Relaxed surfaces of TaNiCoB2 (I-4m2)

Miller indices refer to the conventional cell with roughly a = 3.3 Å, c = 8.6 Å. A slab's termination, or an adsorbate's site, needn't be the most stable one. Unless it was free, the lattice is the bulk crystal's, which may come from another functional.

A (112) slab (12 B, 6 Co, 6 Ni and 6 Ta atoms), relaxed in r2SCAN:
30
Lattice="4.6999 0 0 0 4.9034 0 0 0 26.0691" pbc="T T F"
B 4.666 2.981 7.606
Ni 1.169 1.383 7.844
Co 3.541 1.384 7.893
Ta 2.342 3.74 8.047
B 4.687 4.59 8.175
B 2.358 1.844 9.487
Co 1.174 0.195 9.914
Ni 3.538 0.187 9.936
Ta 4.697 2.609 10.006
B 2.356 3.401 10.372
B 0.002 0.736 11.583
Ta 2.351 1.516 12.004
Ni 1.182 3.98 11.994
Co 3.532 3.973 12.008
B 0.003 2.3 12.436
B 2.353 4.527 13.633
Ta 0.001 0.407 14.065
Ni 3.532 2.847 14.075
Co 1.182 2.854 14.061
B 2.352 1.187 14.486
B 0.007 3.426 15.697
Ni 1.188 1.736 16.133
Ta 2.347 4.217 16.063
Co 3.524 1.728 16.155
B 0.008 0.079 16.582
B 2.337 2.236 17.894
Ta 4.692 3.087 18.022
Co 1.191 0.539 18.176
Ni 3.519 0.541 18.225
B 2.317 3.846 18.463

A (103) slab (12 B, 6 Co, 6 Ni and 6 Ta atoms), relaxed in r2SCAN with the first 10 atoms held:
30
Lattice="3.3233 0 0 -1.6617 6.5857 0 0 0 26.8445" pbc="T T F"
Ni 0 2.961 11.793
B 0 0.881 11.927
Ta 0 5.625 12.336
B 1.662 3.783 12.746
Co 1.662 1.703 12.879
Ni 0 0.445 13.965
B 1.662 4.951 14.099
Ta 0 3.109 14.508
B 1.662 1.267 14.917
Co 0 5.773 15.051
Ni 1.662 1.499 7.512
B 0 5.877 7.695
Ta 1.662 4.097 8.141
B 0 2.278 8.342
Co 0 0.091 8.425
B 0 3.383 9.74
Ni 0 5.509 9.687
Ta 1.662 1.543 10.153
B 1.662 6.315 10.558
Co 1.662 4.2 10.704
Ni 1.662 4.517 16.126
B 1.662 2.416 16.291
Ta 0 0.594 16.699
B 0 5.338 17.102
Co 0 3.223 17.171
Ni 1.662 2.037 18.425
B 0 6.466 18.498
Ta 1.662 4.667 18.735
B 0 2.901 19.134
Co 0 0.622 19.332

A (110) slab (24 B, 12 Co, 12 Ni and 12 Ta atoms), relaxed in r2SCAN:
60
Lattice="4.6999 0 0 0 8.6072 0 0 0 28.9996" pbc="T T F"
Ni 1.175 6.455 7.476
Co 3.525 6.455 7.521
B 4.682 5.157 8.529
B 2.367 7.754 8.529
B 2.392 0.809 8.765
B 4.657 3.494 8.765
Ta 2.37 4.356 8.827
Ta 4.68 8.555 8.827
Ni 1.175 2.152 9.655
Co 3.525 2.152 9.67
Co 1.175 6.455 9.799
Ni 3.525 6.455 9.835
B 0.003 0.896 10.976
B 2.347 3.408 10.976
Ta 0.015 4.317 11.031
B 2.356 5.182 11.014
B 4.694 7.728 11.014
Ta 2.335 8.594 11.031
Co 1.175 2.152 12.115
Ni 3.525 2.152 12.11
Ni 1.175 6.455 12.159
Co 3.525 6.455 12.171
Ta 4.696 0.008 13.332
B 2.35 0.9 13.321
B 0 3.403 13.321
Ta 2.354 4.296 13.332
B 0.002 5.191 13.338
B 2.348 7.719 13.338
Ni 1.175 2.152 14.482
Co 3.525 2.152 14.485
Co 1.175 6.455 14.515
Ni 3.525 6.455 14.517
B 4.698 0.888 15.662
B 2.351 3.416 15.662
Ta 0.004 4.311 15.668
B 2.35 5.204 15.678
B 0 7.707 15.678
Ta 2.346 8.6 15.668
Co 1.175 2.152 16.829
Ni 3.525 2.152 16.841
Ni 1.175 6.455 16.89
Co 3.525 6.455 16.885
Ta 4.685 0.013 17.968
B 2.344 0.879 17.986
B 0.006 3.425 17.986
Ta 2.365 4.29 17.968
B 4.697 5.2 18.024
B 2.353 7.711 18.024
Ni 1.175 2.152 19.165
Co 3.525 2.152 19.201
Co 1.175 6.455 19.33
Ni 3.525 6.455 19.345
Ta 2.33 0.053 20.173
Ta 0.02 4.251 20.173
B 2.308 5.113 20.234
B 0.042 7.798 20.234
B 0.017 0.853 20.47
B 2.332 3.451 20.47
Co 1.175 2.152 21.478
Ni 3.525 2.152 21.524

A (114) slab (28 B, 14 Co, 14 Ni and 14 Ta atoms), relaxed in r2SCAN:
70
Lattice="4.6999 0 0 0 12.7452 0 0 0 26.0089" pbc="T T F"
Ta 4.693 0.008 7.785
B 2.333 0.557 8.099
Ni 3.502 2.319 8.245
Ni 1.199 8.898 8.249
Co 1.19 2.294 8.284
B 0.023 7.339 8.274
Co 3.527 8.864 8.269
B 4.668 10.499 8.412
B 2.309 3.91 8.513
Ta 4.699 4.523 9.13
Ta 2.347 11.084 9.094
B 2.341 5.219 9.61
Co 1.196 6.929 9.695
Ni 3.511 6.924 9.714
B 0.01 11.6 9.796
Ni 1.196 0.61 9.919
Co 3.525 0.599 9.875
B 2.353 8.676 9.908
B 0.004 2.304 9.953
Ta 4.687 9.288 10.609
Ta 2.353 2.846 10.709
B 0.004 3.494 11.27
B 2.35 9.872 11.263
Ni 1.178 5.23 11.373
Co 3.525 5.228 11.368
B 0.008 6.939 11.451
Co 1.177 11.599 11.47
Ni 3.523 11.613 11.474
B 2.349 0.57 11.647
Ta 2.352 7.551 12.145
Ta 4.695 1.162 12.272
B 0.004 8.142 12.791
B 2.355 1.773 12.926
Co 1.18 3.493 13.004
Ni 3.537 3.493 13.004
Ni 1.18 9.866 13.004
Co 3.527 9.866 13.004
B 2.355 5.213 13.083
B 0.004 11.589 13.218
Ta 4.695 5.824 13.736
Ta 2.352 12.18 13.864
B 2.349 6.416 14.362
Co 1.177 8.132 14.539
Ni 3.523 8.118 14.535
B 0.008 0.047 14.558
Ni 1.178 1.756 14.636
Co 3.525 1.758 14.641
B 0.004 3.492 14.739
B 2.35 9.859 14.746
Ta 2.353 4.14 15.3
Ta 4.687 10.443 15.4
B 0.004 4.682 16.056
Ni 1.196 6.376 16.089
Co 3.525 6.387 16.133
B 2.353 11.055 16.101
B 0.01 8.131 16.212
Co 1.196 0.057 16.313
Ni 3.511 0.062 16.295
B 2.341 1.767 16.398
Ta 4.699 2.463 16.878
Ta 2.347 8.647 16.915
B 2.309 3.076 17.495
B 4.668 9.232 17.597
Co 1.19 4.692 17.725
Co 3.527 10.868 17.74
B 0.023 12.392 17.735
Ni 3.502 4.667 17.764
Ni 1.199 10.833 17.76
B 2.333 6.429 17.91
Ta 4.693 6.978 18.224
